Relaxed point defects in Sc3Ni6Si2 (Im-3m)

Each is one defect in a periodic cell, named by the atoms that it adds and removes. Nearby atoms may have rearranged, and its site needn't be the most stable one. Unless it was free, the lattice is the bulk crystal's, which may come from another functional.

One Sc vacancy (Ni48Sc23Si16), relaxed in r2SCAN:
87
Lattice="-8.4209 -8.4209 0 -8.4209 0 8.4209 16.8418 16.8418 -16.8418" pbc="T T T"
Sc 12.627 12.627 -15.039
Si 14.743 14.743 -14.743
Ni 8.428 11.206 -14.056
Ni 5.613 8.421 -14.032
Ni 7.017 9.83 -12.63
Sc 10.229 12.631 -12.631
Sc 12.627 15.039 -12.627
Ni 2.812 8.421 -11.206
Ni 5.611 8.421 -11.225
Ni 8.415 11.223 -11.223
Ni 8.428 14.056 -11.206
Sc 8.408 8.421 -10.822
Si 2.143 6.285 -10.556
Si 6.283 6.316 -10.526
Si 6.283 10.526 -10.526
Si 10.52 10.532 -10.532
Sc 4.206 4.215 -10.223
Ni 1.4 4.214 -9.814
Ni 4.183 7.033 -9.809
Ni 4.183 9.809 -9.809
Ni 7.017 12.63 -9.83
Ni 2.812 5.636 -8.421
Ni 5.611 5.617 -8.421
Sc 0.014 6.034 -8.421
Sc 5.998 8.421 -8.421
Sc 8.408 10.822 -8.421
Ni 2.812 11.206 -8.421
Ni 5.611 11.225 -8.421
Ni 5.613 14.032 -8.421
Ni -1.404 4.209 -7.011
Ni 1.4 4.214 -7.028
Ni 4.183 7.033 -7.033
Ni 4.183 9.809 -7.033
Sc 4.206 4.215 -6.619
Si 2.099 2.111 -6.309
Si 2.143 6.285 -6.285
Si 6.283 6.316 -6.316
Si 6.283 10.526 -6.316
Si 2.143 10.556 -6.285
Sc -0.013 0 -6.019
Sc 0.014 8.421 -6.034
Ni -0.006 2.802 -5.619
Ni 0.007 5.635 -5.635
Ni 2.812 8.421 -5.636
Ni 5.611 8.421 -5.617
Ni -1.404 1.409 -4.211
Sc -1.807 4.21 -4.21
Sc 1.808 4.21 -4.21
Sc 4.206 6.619 -4.215
Ni -1.404 7.011 -4.209
Ni 1.4 7.028 -4.214
Ni 1.4 9.814 -4.214
Sc 4.206 10.223 -4.215
Ni -5.626 0 -2.79
Ni -2.808 0 -2.81
Ni 0.007 2.785 -2.785
Ni -0.006 5.619 -2.802
Si -2.099 -2.099 -2.099
Si -2.099 2.099 -2.099
Si 2.099 6.309 -2.111
Sc -4.214 -4.215 -1.802
Ni -7.021 -4.214 -1.393
Ni -4.212 -1.411 -1.411
Ni -4.212 1.411 -1.411
Ni -1.404 4.211 -1.409
Sc -8.407 -6.034 0
Ni -5.626 -2.79 0
Sc -6.017 0 0
Sc -2.416 0 0
Ni -5.626 2.79 0
Ni -2.808 2.81 0
Sc -0.013 6.019 0
Ni -9.825 -4.209 1.409
Ni -7.021 -4.214 1.393
Ni -4.212 -1.411 1.411
Ni -4.212 1.411 1.411
Si -6.322 -2.111 2.111
Si -2.099 2.099 2.099
Ni -8.427 -2.802 2.802
Ni -5.626 0 2.79
Sc -10.228 -4.21 4.21
Ni -9.825 -1.409 4.209
Ni -7.021 -1.393 4.214
Ni -7.021 1.393 4.214
Sc -4.214 1.802 4.215
Sc -8.407 0 6.034
Si -14.699 -6.285 6.285

One Ni vacancy (Ni47Sc24Si16), relaxed in r2SCAN:
87
Lattice="-8.4209 -8.4209 0 -8.4209 0 8.4209 16.8418 16.8418 -16.8418" pbc="T T T"
Sc 12.616 12.626 -15.027
Si 6.31 6.315 -14.729
Si 10.492 10.537 -14.726
Sc 8.421 8.43 -14.433
Ni 5.622 8.427 -14.032
Sc 10.14 12.567 -12.696
Ni 7.021 7.023 -12.628
Ni 7.047 9.813 -12.641
Ni 9.795 9.813 -12.641
Sc 12.624 15.023 -12.635
Ni 2.81 8.425 -11.224
Ni 5.608 8.415 -11.216
Ni 8.421 11.215 -11.156
Sc 8.421 8.428 -10.813
Si 6.308 6.31 -10.532
Si 6.315 10.521 -10.533
Si 10.507 14.744 -10.518
Sc 4.203 4.206 -10.24
Ni 1.42 4.213 -9.827
Ni 4.199 7.01 -9.832
Ni 4.211 9.832 -9.823
Ni 7.001 12.634 -9.827
Sc 0 2.408 -8.396
Ni 2.807 2.808 -8.42
Ni 2.81 5.618 -8.417
Ni 5.608 5.626 -8.427
Sc 2.384 8.434 -8.408
Sc 6.015 8.423 -8.419
Ni 5.614 11.229 -8.42
Sc 8.421 14.442 -8.42
Ni 1.408 4.214 -7.013
Ni 4.211 7.019 -7.01
Ni 4.208 9.825 -7.017
Ni 7.013 12.635 -7.013
Si 2.111 6.315 -6.309
Si 6.307 10.533 -6.309
Sc 0 0.025 -6.013
Ni 0 2.809 -5.612
Ni 0 5.614 -5.615
Ni 2.799 8.427 -5.611
Ni 5.614 8.422 -5.613
Sc -4.203 -1.819 -4.215
Ni -1.42 -1.406 -4.208
Ni -1.408 1.408 -4.207
Ni 1.408 1.408 -4.207
Sc -1.811 4.21 -4.211
Sc 1.811 4.21 -4.211
Ni 1.4 7.023 -4.208
Sc 4.195 10.236 -4.216
Ni -5.608 -0.006 -2.795
Ni -2.81 0.004 -2.803
Ni 0 2.806 -2.807
Ni 0 5.621 -2.8
Sc 0 0 -2.399
Si -6.31 -6.309 -2.106
Si -6.308 -2.111 -2.111
Si -2.111 2.112 -2.106
Si 2.106 10.521 -2.112
Ni -7.021 -4.208 -1.398
Ni -4.199 -1.411 -1.411
Ni -4.211 1.411 -1.402
Ni -1.4 4.213 -1.398
Sc -8.421 -6.012 0.01
Ni -5.622 -5.611 0.006
Ni -5.608 -2.795 -0.006
Ni -2.81 -2.803 0.004
Sc -8.421 -2.392 0.008
Sc -6.015 0.002 0.002
Sc -2.384 0.013 0.013
Ni -2.799 2.81 0.006
Ni -9.795 -4.22 1.392
Ni -7.047 -4.22 1.392
Ni -4.211 -1.402 1.411
Ni -4.208 1.404 1.404
Sc -4.195 4.205 1.815
Si -10.492 -6.305 2.116
Si -6.315 -2.112 2.1
Si -6.307 2.112 2.112
Si -2.106 6.309 2.1
Ni -8.421 -2.735 2.794
Ni -5.614 0.001 2.808
Sc -10.14 -4.275 4.146
Sc -12.616 -6.606 4.205
Ni -7.001 -1.406 4.213
Ni -8.421 -2.831 5.59
Si -10.507 -2.098 6.323
Sc -12.624 -4.215 6.602

One Si vacancy (Ni48Sc24Si15), relaxed in r2SCAN:
87
Lattice="-8.4209 -8.4209 0 -8.4209 0 8.4209 16.8418 16.8418 -16.8418" pbc="T T T"
Ni 11.223 11.223 -16.804
Sc 12.621 12.621 -15.054
Si 14.737 14.737 -14.737
Sc 8.431 8.431 -14.419
Ni 8.458 11.223 -14.04
Ni 9.83 9.83 -12.669
Ni 7.025 7.025 -12.63
Ni 7.018 9.814 -12.631
Sc 10.209 12.621 -12.641
Sc 12.629 15.023 -12.634
Ni 5.623 8.416 -11.219
Ni 8.421 11.238 -11.228
Sc 8.444 8.444 -10.838
Si 6.297 6.297 -10.545
Si 6.316 10.526 -10.526
Si 10.519 10.519 -10.542
Si 10.526 14.737 -10.526
Sc 4.208 4.208 -10.239
Ni 1.411 4.21 -9.83
Ni 4.211 7.025 -9.817
Ni 4.211 9.814 -9.824
Ni 7.008 12.636 -9.834
Sc 0.002 2.402 -8.419
Ni 2.81 2.81 -8.424
Ni 2.8 5.62 -8.42
Ni 5.623 5.623 -8.426
Sc 0.003 6.029 -8.418
Sc 2.423 8.431 -8.411
Sc 6.003 8.444 -8.397
Ni 5.614 11.238 -8.421
Ni -1.41 4.21 -7.01
Ni 1.401 4.213 -7.02
Ni 4.211 7.018 -7.027
Ni 4.173 9.83 -7.012
Sc 4.209 4.209 -6.612
Si 2.105 2.105 -6.316
Si 2.112 6.331 -6.309
Si 6.316 6.316 -6.316
Si 6.3 10.519 -6.323
Sc 0.002 0.002 -6.019
Ni -2.807 0 -5.604
Ni -0.003 2.81 -5.611
Ni 0 5.62 -5.621
Ni 2.802 8.458 -5.619
Ni -1.413 -1.413 -4.205
Ni -1.41 1.411 -4.211
Ni 1.401 1.401 -4.207
Sc -1.819 4.208 -4.213
Sc 1.809 4.209 -4.212
Sc 4.187 6.628 -4.234
Ni 1.393 7.018 -4.21
Sc 4.2 10.209 -4.221
Ni -5.604 0 -2.807
Ni -2.815 -0.001 -2.815
Ni 0 2.8 -2.801
Ni -0.005 5.623 -2.798
Sc 0.003 0.003 -2.392
Si -6.309 -6.309 -2.09
Si -2.086 -2.086 -2.086
Si -2.105 2.105 -2.105
Si 2.105 6.316 -2.105
Sc -4.234 -4.234 -1.793
Ni -4.205 -1.413 -1.413
Ni -4.211 1.411 -1.41
Ni -1.396 4.211 -1.396
Ni 1.393 4.211 -1.403
Sc -8.411 -5.998 0.01
Ni -5.604 -2.807 0
Ni -2.815 -2.815 -0.001
Sc -8.397 -2.417 0.023
Sc -6.019 0.002 0.002
Sc -2.392 0.003 0.003
Ni -2.801 2.8 0
Ni -7.012 -4.248 1.409
Ni -4.211 -1.41 1.411
Ni -4.207 1.401 1.401
Ni -1.403 4.211 1.393
Si -10.511 -6.309 2.112
Si -6.323 -2.121 2.098
Ni -8.421 -2.807 2.817
Ni -5.611 -0.003 2.81
Ni -2.801 0 2.8
Sc -10.214 -4.234 4.187
Ni -7.01 -1.41 4.21
Sc -4.212 1.809 4.209
Ni -8.422 -2.815 5.606
Ni -5.621 0 5.62
